Relaxed surfaces of CdSe2Cs2 (Ibam)

Miller indices refer to the conventional cell with roughly a = 7.8 Å, b = 14.2 Å, c = 7.0 Å. A slab's termination, or an adsorbate's site, needn't be the most stable one. Unless it was free, the lattice is the bulk crystal's, which may come from another functional.

A (010) slab (4 Cd, 8 Cs and 8 Se atoms), relaxed in r2SCAN+rVV10:
20
Lattice="6.9411 0 0 0 7.5436 0 0 0 27.8452" pbc="T T F"
Cs 3.471 1.364 8.189
Cs 0 6.18 8.189
Se 0 2.319 8.846
Se 3.471 5.225 8.846
Cd 1.735 3.772 10.309
Cd 5.206 3.772 10.309
Se 3.471 2.328 11.766
Se 0 5.216 11.766
Cs 0 1.268 12.439
Cs 3.471 6.275 12.439
Cs 3.471 2.503 15.406
Cs 0 5.04 15.406
Se 0 1.444 16.079
Se 3.471 6.1 16.079
Cd 1.735 0 17.536
Cd 5.206 0 17.536
Se 3.471 1.453 18.999
Se 0 6.091 18.999
Cs 0 2.408 19.656
Cs 3.471 5.135 19.656

A (110) slab (4 Cd, 8 Cs and 8 Se atoms), relaxed in r2SCAN+rVV10:
20
Lattice="6.9411 0 0 3.4705 8.15 0 0 0 29.4807" pbc="T T F"
Cs 6.941 0.776 8.381
Se 3.471 0.657 9.459
Cs 6.941 5.158 10.184
Se 3.471 6.252 10.767
Cd 1.76 0.018 11.428
Cd 5.181 0.018 11.428
Se 6.941 1.993 11.957
Cs 3.471 3.102 12.526
Se 6.941 7.502 13.381
Cs 3.471 7.456 14.603
Cs 6.941 4.185 14.878
Se 3.471 4.14 16.1
Cs 3.471 0.389 16.955
Se 6.941 1.498 17.524
Cd 1.76 3.473 18.052
Cd 5.181 3.473 18.052
Se 6.941 5.389 18.714
Cs 3.471 6.483 19.296
Se 3.471 2.835 20.022
Cs 6.941 2.715 21.099

A (130) slab (6 Cd, 12 Cs and 12 Se atoms), relaxed in r2SCAN+rVV10:
30
Lattice="6.9411 0 0 3.4705 13.4251 0 0 0 30.7754" pbc="T T F"
Cs 6.941 5.904 8.287
Se 3.471 6.066 9.377
Cs 3.471 9.561 10.847
Se 6.941 8.43 10.927
Cd 1.742 6.41 11.401
Cd 5.199 6.41 11.401
Cs 3.471 3.155 11.687
Se 6.941 4.407 11.696
Cs 6.941 11.717 12.373
Se 3.471 6.83 13.41
Se 3.471 12.237 13.368
Cs 6.941 7.394 14.514
Se 3.471 1.247 14.837
Cs 6.941 2.52 14.768
Cd 5.167 12.716 15.388
Cd 8.715 12.716 15.388
Se 6.941 10.76 15.939
Cs 3.471 9.487 16.008
Cs 3.471 4.613 16.262
Se 6.941 5.177 17.365
Se 3.471 13.196 17.408
Cs 3.471 0.29 18.402
Se 3.471 7.601 19.079
Cs 6.941 8.852 19.088
Cd 1.729 5.597 19.374
Cd 5.212 5.597 19.374
Se 3.471 3.577 19.848
Cs 6.941 2.447 19.928
Se 6.941 5.941 21.398
Cs 3.471 6.103 22.488

A (100) slab (6 Cd, 12 Cs and 12 Se atoms), relaxed in r2SCAN+rVV10:
30
Lattice="6.9411 0 0 0 14.4494 0 0 0 28.9448" pbc="T T F"
Cs 0 5.161 8.367
Cs 3.471 9.289 8.367
Se 3.471 5.8 9.265
Se 0 8.649 9.265
Cd 1.735 7.225 10.751
Cd 5.206 7.225 10.751
Cs 0 2.098 12.015
Cs 3.471 12.351 12.015
Se 0 5.725 12.142
Se 3.471 8.724 12.142
Se 3.471 1.457 13.036
Se 0 12.992 13.036
Cs 3.471 5.04 13.15
Cs 0 9.41 13.15
Cd 1.735 0 14.472
Cd 5.206 0 14.472
Cs 0 5.04 15.795
Cs 3.471 9.41 15.795
Se 0 1.457 15.909
Se 3.471 12.992 15.909
Se 3.471 5.725 16.803
Se 0 8.724 16.803
Cs 3.471 2.098 16.93
Cs 0 12.351 16.93
Cd 1.735 7.225 18.194
Cd 5.206 7.225 18.194
Se 0 5.8 19.68
Se 3.471 8.649 19.68
Cs 3.471 5.161 20.578
Cs 0 9.289 20.578
